Relaxed crystal structures

PdICl (P21/c), relaxed in r2SCAN+rVV10:
{"group": "P2_1/c", "cell": {"a": 6.006, "b": 4.193, "c": 13.939, "beta": 108.98}, "sites": [["Pd", "4e", 0.0011, -0.0087, 0.1236], ["Cl", "4e", 0.2397, 0.2093, 0.0343], ["I", "4e", 0.2734, 0.2254, 0.2918]]}

RhTeI (P63mc), relaxed in r2SCAN+rVV10:
{"group": "P6_3mc", "cell": {"a": 3.88, "c": 12.772}, "sites": [["Rh", "2b", "1/3", "2/3", 0], ["Te", "2a", 0, 0, 0.1069], ["I", "2b", "1/3", "2/3", 0.3749]]}

IrSeI (P63mc), relaxed in r2SCAN+rVV10:
{"group": "P6_3mc", "cell": {"a": 3.799, "c": 11.861}, "sites": [["Ir", "2b", "1/3", "2/3", 0], ["Se", "2a", 0, 0, 0.1036], ["I", "2b", "1/3", "2/3", 0.3698]]}

IrTeI (P63mc), relaxed in r2SCAN+rVV10:
{"group": "P6_3mc", "cell": {"a": 3.922, "c": 12.6}, "sites": [["Ir", "2b", "1/3", "2/3", 0], ["Te", "2a", 0, 0, 0.1064], ["I", "2b", "1/3", "2/3", 0.377]]}

PdIBr (P21/c), relaxed in r2SCAN+rVV10:
{"group": "P2_1/c", "cell": {"a": 6.237, "b": 4.172, "c": 14.283, "beta": 107.79}, "sites": [["Pd", "4e", -0.0025, -0.0136, 0.1335], ["I", "4e", 0.2577, 0.2037, 0.0372], ["Br", "4e", 0.2548, 0.2207, 0.2856]]}

PdICl (Pca21), relaxed in r2SCAN+rVV10:
{"group": "Pca2_1", "cell": {"a": 6.698, "b": 4.355, "c": 10.994}, "sites": [["Pd", "4a", 0.1137, 0.7373, 0], ["I", "4a", 0.3193, 0.0991, 0.1361], ["Cl", "4a", 0.8982, 0.4178, 0.883]]}

PdICl (R-3), relaxed in r2SCAN+rVV10:
{"group": "R-3", "cell": {"a": 13.368, "c": 9.507}, "sites": [["Pd", "18f", 0.1692, 0.1223, 0.1493], ["I", "18f", 0.8216, 0.8709, 0.3122], ["Cl", "18f", 0.279, 0.0713, -0.0009]]}

PdIF (Pca21), relaxed in r2SCAN+rVV10:
{"group": "Pca2_1", "cell": {"a": 6.275, "b": 4.513, "c": 8.779}, "sites": [["Pd", "4a", 0.1231, 0.7275, 0], ["I", "4a", 0.3074, 0.1197, 0.1583], ["F", "4a", 0.9144, 0.4202, 0.8945]]}
